Relaxed structures: Cu2WS4 on BiITe

In the stack, the two sheets are strained by up to about 3% to share a cell.

The stack (Bi15Cu16I15S32Te15W8), relaxed in r2SCAN+rVV10:
101
Lattice="15.4834 0 0 -0.3063 15.4804 0 0 0 23.7466" pbc="T T F"
I 8.965 0.315 6.97
I 4.804 1.367 6.953
I 0.634 2.396 6.957
I 11.984 3.418 6.976
I 7.842 4.458 6.97
I 3.687 5.505 6.956
I 15.024 6.528 6.975
I 10.879 7.542 6.983
I 6.742 8.58 6.972
I 2.585 9.622 6.976
I 13.916 10.644 6.983
I 9.781 11.659 6.978
I 5.628 12.701 6.969
I 1.46 13.746 6.967
I 12.794 14.764 6.976
Bi 3.026 3.106 9.039
Bi 3.852 14.443 9.046
Bi 15.481 0.004 9.069
Bi 11.338 1.027 9.087
Bi 7.191 2.058 9.056
Bi 14.359 4.137 9.08
Bi 10.221 5.157 9.094
Bi 6.069 6.193 9.072
Bi 1.916 7.232 9.081
Bi 13.256 8.256 9.101
Bi 9.116 9.279 9.097
Bi 4.968 10.315 9.083
Bi 0.813 11.351 9.085
Bi 12.15 12.377 9.099
Bi 8.01 13.402 9.078
Te 2.398 0.713 10.777
Te 13.722 1.742 10.824
Te 9.558 2.744 10.821
Te 5.403 3.779 10.783
Te 1.263 4.832 10.81
Te 12.597 5.861 10.847
Te 8.441 6.873 10.834
Te 4.301 7.917 10.827
Te 0.159 8.964 10.839
Te 7.353 11.006 10.835
Te 3.213 12.059 10.806
Te 14.544 13.099 10.83
Te 10.386 14.104 10.837
Te 6.237 15.131 10.787
Te 11.496 9.983 10.855
S 9.862 11.779 14.148
S 2.153 0.159 14.223
S 6.201 0.181 14.217
S 9.858 0.191 14.156
S 13.973 0.156 14.172
S 2.3 4.028 14.181
S 5.965 4.048 14.231
S 13.674 4.046 14.16
S 10.012 4.052 14.176
S 1.979 7.916 14.161
S 6.082 7.907 14.162
S 9.734 7.923 14.174
S 13.811 7.908 14.156
S 2.1 11.777 14.2
S 5.748 11.799 14.157
S 13.519 11.781 14.169
Cu 9.943 2.116 15.441
Cu 13.816 2.11 15.433
Cu 2.129 5.981 15.438
Cu 9.871 5.986 15.45
Cu 13.737 5.982 15.434
Cu 13.66 9.848 15.441
Cu 5.922 9.854 15.429
Cu 9.789 9.858 15.439
W 11.685 11.781 15.446
Cu 9.714 13.724 15.423
Cu 13.581 13.716 15.447
W 0.307 0.165 15.478
W 8.047 0.177 15.472
Cu 2.202 2.11 15.468
Cu 6.074 2.111 15.493
W 4.115 4.043 15.486
W 11.846 4.045 15.453
Cu 5.998 5.992 15.467
W 0.151 7.908 15.45
W 7.904 7.918 15.459
Cu 2.044 9.843 15.454
W 3.938 11.781 15.471
Cu 1.967 13.71 15.487
Cu 5.838 13.718 15.459
S 0.267 2.011 16.733
S 8.031 2.009 16.748
S 11.876 2.205 16.717
S 4.064 5.889 16.739
S 11.818 5.88 16.726
S 0.182 6.069 16.715
S 7.935 6.084 16.733
S 0.116 9.741 16.726
S 7.862 9.759 16.721
S 3.986 9.934 16.723
S 11.717 9.947 16.72
S 3.918 13.611 16.749
S 11.651 13.617 16.716
S 0.018 13.808 16.748
S 7.783 13.81 16.724
S 4.129 2.205 16.756
